Relaxed structures: Pd(111) on LiGaO2(100) (β-NaFeO2 structure)

The metal film is strained to fit the substrate, and the learned potential PET-MAD placed it. DFT then relaxed the substrate's upper half and the film's two nearest planes, with the rest of the film rigid.

The substrate's slab alone (24 Ga, 24 Li and 48 O atoms), relaxed in r2SCAN+rVV10:
96
Lattice="0 4.9863 0 -18.9941 0 0 0 0 28.7386" pbc="T T F"
O -15.063 0.642 5.5
O -8.732 0.642 5.5
O -2.401 0.642 5.5
Li -18.28 2.515 5.519
Li -15.003 2.503 5.521
Li -11.949 2.515 5.519
Li -8.672 2.503 5.521
Li -5.618 2.515 5.519
Li -2.34 2.503 5.521
O -18.22 0.669 5.578
O -11.889 0.669 5.578
O -5.557 0.669 5.578
Ga -16.633 0.051 6.17
Ga -10.302 0.051 6.17
Ga -3.971 0.051 6.17
O -13.473 3.185 6.207
O -7.142 3.185 6.207
O -0.811 3.185 6.207
O -16.655 3.185 6.326
O -10.323 3.185 6.326
O -3.992 3.185 6.326
Ga -13.483 4.982 6.258
Ga -7.151 4.982 6.258
Ga -0.82 4.982 6.258
Li -13.45 2.545 7.984
Li -7.119 2.545 7.984
Li -0.788 2.545 7.984
O -13.533 0.578 8.069
O -7.202 0.578 8.069
O -0.87 0.578 8.069
O -16.563 0.679 8.064
O -10.231 0.679 8.064
O -3.9 0.679 8.064
Ga -16.633 2.577 8.057
Ga -10.301 2.577 8.057
Ga -3.97 2.577 8.057
O -15.106 3.165 8.901
O -8.775 3.165 8.901
O -2.443 3.165 8.901
Ga -15.03 0.029 8.968
Ga -8.699 0.029 8.968
Ga -2.368 0.029 8.968
Li -18.207 0.05 8.96
Li -11.876 0.05 8.96
Li -5.544 0.05 8.96
O -18.129 3.073 9.004
O -11.797 3.073 9.004
O -5.466 3.073 9.004
O -15.024 0.573 10.733
O -8.693 0.573 10.733
O -2.362 0.573 10.733
O -18.279 0.689 10.805
O -11.948 0.689 10.805
O -5.617 0.689 10.805
Li -15.079 2.549 10.79
Li -8.748 2.549 10.79
Li -2.416 2.549 10.79
Ga -18.198 2.551 10.773
Ga -11.867 2.551 10.773
Ga -5.535 2.551 10.773
O -13.419 3.177 11.549
O -7.088 3.177 11.549
O -0.756 3.177 11.549
Li -16.686 0.042 11.617
Ga -13.465 0.031 11.582
Li -10.355 0.042 11.617
Ga -7.133 0.031 11.582
Li -4.023 0.042 11.617
Ga -0.802 0.031 11.582
O -16.707 3.065 11.725
O -10.376 3.065 11.725
O -4.045 3.065 11.725
O -13.585 0.595 13.366
O -7.254 0.595 13.366
O -0.922 0.595 13.366
O -16.66 0.683 13.566
O -10.329 0.683 13.566
O -3.998 0.683 13.566
Li -13.477 2.536 13.55
Li -7.145 2.536 13.55
Li -0.814 2.536 13.55
Ga -16.821 2.56 13.555
Ga -10.49 2.56 13.555
Ga -4.158 2.56 13.555
Ga -15.119 4.877 13.963
Ga -8.788 4.877 13.963
Ga -2.456 4.877 13.963
O -15.179 3.138 14.248
O -8.848 3.138 14.248
O -2.517 3.138 14.248
O -18.285 3.127 14.342
O -11.953 3.127 14.342
O -5.622 3.127 14.342
Li -18.309 4.934 14.289
Li -11.977 4.934 14.289
Li -5.646 4.934 14.289

The strained film alone (56 Pd atoms), relaxed in r2SCAN+rVV10:
56
Lattice="0 4.9863 0 -18.9941 0 0 0 0 28.7386" pbc="T T F"
Pd -18.239 0.259 16.661
Pd -15.525 0.259 16.661
Pd -12.812 0.259 16.661
Pd -10.098 0.259 16.661
Pd -7.385 0.259 16.661
Pd -4.671 0.259 16.661
Pd -1.958 0.259 16.661
Pd -16.882 2.752 16.661
Pd -14.168 2.752 16.661
Pd -11.455 2.752 16.661
Pd -8.742 2.752 16.661
Pd -6.028 2.752 16.661
Pd -3.315 2.752 16.661
Pd -0.601 2.752 16.661
Pd -18.242 1.839 18.887
Pd -15.528 1.839 18.887
Pd -12.815 1.839 18.887
Pd -10.101 1.839 18.887
Pd -7.388 1.839 18.887
Pd -4.675 1.839 18.887
Pd -1.961 1.839 18.887
Pd -16.885 4.332 18.887
Pd -14.172 4.332 18.887
Pd -11.458 4.332 18.887
Pd -8.745 4.332 18.887
Pd -6.031 4.332 18.887
Pd -3.318 4.332 18.887
Pd -0.604 4.332 18.887
Pd -16.884 0.94 21.079
Pd -14.171 0.94 21.079
Pd -11.457 0.94 21.079
Pd -8.744 0.94 21.079
Pd -6.03 0.94 21.079
Pd -3.317 0.94 21.079
Pd -0.604 0.94 21.079
Pd -18.241 3.433 21.079
Pd -15.527 3.433 21.079
Pd -12.814 3.433 21.079
Pd -10.101 3.433 21.079
Pd -7.387 3.433 21.079
Pd -4.674 3.433 21.079
Pd -1.96 3.433 21.079
Pd -18.241 0.109 23.326
Pd -15.527 0.109 23.326
Pd -12.814 0.109 23.326
Pd -10.101 0.109 23.326
Pd -7.387 0.109 23.326
Pd -4.674 0.109 23.326
Pd -1.96 0.109 23.326
Pd -16.884 2.602 23.326
Pd -14.171 2.602 23.326
Pd -11.457 2.602 23.326
Pd -8.744 2.602 23.326
Pd -6.03 2.602 23.326
Pd -3.317 2.602 23.326
Pd -0.604 2.602 23.326
